Relaxed surfaces of HfTaNC (P-3m1)

Miller indices refer to the conventional cell with roughly a = 3.1 Å, c = 10.9 Å. A slab's termination, or an adsorbate's site, needn't be the most stable one. Unless it was free, the lattice is the bulk crystal's, which may come from another functional.

A (10-10) slab (8 C, 8 Hf, 8 N and 8 Ta atoms), relaxed in r2SCAN:
32
Lattice="3.1603 0 0 0 10.7778 0 0 0 26.86" pbc="T T F"
N 1.58 7.896 7.89
Hf 0 9.346 8.437
Ta 0 6.608 8.679
C 1.58 10.727 9.226
C 1.58 5.216 9.273
Hf 0 1.192 10.192
Ta 0 4.211 10.326
N 0 7.977 10.263
N 1.58 2.741 11.142
Ta 1.58 6.568 11.194
Hf 1.58 9.463 11.199
C 0 0.003 12.02
C 0 5.349 12.084
Hf 1.58 1.286 12.939
Ta 1.58 4.183 13.001
N 1.58 7.999 12.967
N 0 2.779 13.893
Ta 0 6.595 13.859
Hf 0 9.492 13.921
C 1.58 5.429 14.776
C 1.58 10.775 14.84
Hf 0 1.315 15.661
Ta 0 4.21 15.666
N 0 8.037 15.718
Ta 1.58 6.567 16.534
N 1.58 2.801 16.597
Hf 1.58 9.586 16.668
C 0 0.051 17.634
C 0 5.562 17.587
Ta 1.58 4.17 18.181
Hf 1.58 1.431 18.423
N 0 2.882 18.97

A (10-12) slab (10 C, 10 Hf, 10 N and 10 Ta atoms), relaxed in r2SCAN:
40
Lattice="3.1603 0 0 0 12.0882 0 0 0 27.5611" pbc="T T F"
Hf 0 7.036 7.499
N 0 5.302 8.586
C 1.58 8.105 8.621
C 0 2.139 8.752
Ta 1.58 3.613 8.857
Ta 1.58 0.69 9.309
N 0 11.285 9.511
Hf 0 9.119 9.917
Hf 1.58 6.26 10.024
N 1.58 4.166 10.899
Ta 0 2.524 11.058
C 0 7.175 11.278
C 1.58 1.01 11.351
Ta 0 11.593 11.642
N 1.58 10.013 11.77
Hf 0 5.11 12.447
Hf 1.58 7.922 12.644
N 0 2.976 13.351
Ta 1.58 1.31 13.493
C 1.58 5.891 13.781
C 0 11.936 13.781
Ta 1.58 10.473 14.068
N 0 8.807 14.21
Hf 1.58 3.861 14.917
Hf 0 6.673 15.115
N 1.58 1.77 15.791
Ta 0 0.19 15.919
C 1.58 10.773 16.21
C 0 4.607 16.283
Ta 0 9.259 16.503
N 1.58 7.617 16.662
Hf 1.58 5.523 17.537
Hf 0 2.664 17.644
N 0 0.498 18.051
Ta 1.58 11.093 18.252
Ta 1.58 8.17 18.704
C 0 9.644 18.81
C 1.58 3.678 18.94
N 0 6.481 18.975
Hf 0 4.747 20.062

A (01-11) slab (8 C, 8 Hf, 8 N and 8 Ta atoms), relaxed in r2SCAN with the first 13 atoms held:
32
Lattice="3.1603 0 0 -1.5802 11.1199 0 0 0 26.5406" pbc="T T F"
C 0 6.57 11.327
N 1.58 9.314 11.571
Hf 0 10.987 12.088
Ta 1.58 5.653 12.501
C 0 1.347 12.653
Ta 0 8.161 12.805
Hf 1.58 2.828 13.219
N 0 4.5 13.735
C 1.58 7.244 13.98
N 0 9.988 14.224
Hf 0 0.541 14.741
Ta 0 6.327 15.154
C 1.58 2.021 15.306
Ta 0 7.068 7.847
C 1.58 5.876 8.625
N 0 8.649 9.026
Hf 1.58 10.286 9.495
C 1.58 0.636 9.896
Ta 0 5.039 9.896
Ta 1.58 7.544 10.258
Hf 0 2.094 10.565
N 1.58 3.823 11.047
Ta 1.58 8.889 15.605
Hf 0 3.476 15.838
N 1.58 5.128 16.39
N 1.58 10.833 16.722
C 0 8.006 16.754
Hf 1.58 1.09 17.307
Ta 1.58 6.789 17.628
C 0 2.659 18.012
Hf 1.58 4.146 18.501
N 0 5.704 18.703

A (10-11) slab (8 C, 8 Hf, 8 N and 8 Ta atoms), relaxed in r2SCAN with the first 15 atoms held:
32
Lattice="3.1603 0 0 1.5802 11.1199 0 0 0 26.6164" pbc="T T F"
N 3.16 0.907 11.158
C 3.16 9.099 11.356
N 1.58 6.171 11.554
Ta 3.16 4.569 12.088
Hf 1.58 10.13 12.559
C 1.58 3.202 12.682
Hf 3.16 7.394 12.805
Ta 3.16 1.836 13.276
N 1.58 0.234 13.811
C 1.58 8.425 14.009
N 3.16 5.497 14.206
Ta 1.58 3.895 14.741
Hf 3.16 9.457 15.212
C 3.16 2.529 15.335
Hf 1.58 6.721 15.458
Hf 3.16 8.371 7.659
C 1.58 9.605 8.592
N 3.16 6.82 9.022
Ta 1.58 5.223 9.665
Hf 3.16 10.681 9.845
C 3.16 3.787 9.885
Hf 1.58 8.009 10.246
Ta 1.58 2.516 10.691
Ta 1.58 1.154 15.891
N 1.58 10.687 16.445
N 1.58 4.68 16.685
C 3.16 7.786 16.731
Ta 3.16 3.335 17.231
Hf 1.58 8.889 17.857
C 1.58 2.026 18.089
Ta 3.16 0.521 18.312
N 3.16 10.193 18.757

A (01-12) slab (10 C, 10 Hf, 10 N and 10 Ta atoms), relaxed in r2SCAN:
40
Lattice="3.1603 0 0 0 12.0882 0 0 0 27.4547" pbc="T T F"
Ta 0 7.128 7.755
N 0 8.882 8.613
C 1.58 6.101 8.732
Hf 1.58 10.603 8.674
C 0 0.034 8.757
Hf 1.58 1.739 9.119
N 0 3.239 9.401
Ta 0 5.328 10.033
Ta 1.58 8.022 10.073
N 1.58 10.1 10.858
Hf 0 11.805 11.077
C 1.58 1.285 11.248
C 0 7.202 11.301
Hf 0 2.857 11.533
N 1.58 4.567 11.656
Ta 0 9.164 12.37
Ta 1.58 6.613 12.618
N 0 11.266 13.331
Hf 1.58 0.916 13.483
C 0 2.479 13.727
C 1.58 8.523 13.727
Hf 1.58 4.041 13.972
N 0 5.779 14.124
Ta 1.58 10.433 14.837
Ta 0 7.882 15.085
N 1.58 0.391 15.799
Hf 0 2.1 15.922
C 1.58 3.673 16.207
C 0 9.844 16.153
Hf 0 5.241 16.377
N 1.58 6.945 16.597
Ta 1.58 9.024 17.381
Ta 0 11.718 17.421
N 0 1.718 18.054
Hf 1.58 3.218 18.336
C 0 4.923 18.698
C 1.58 10.944 18.723
Hf 1.58 6.442 18.781
N 0 8.164 18.841
Ta 0 9.918 19.699
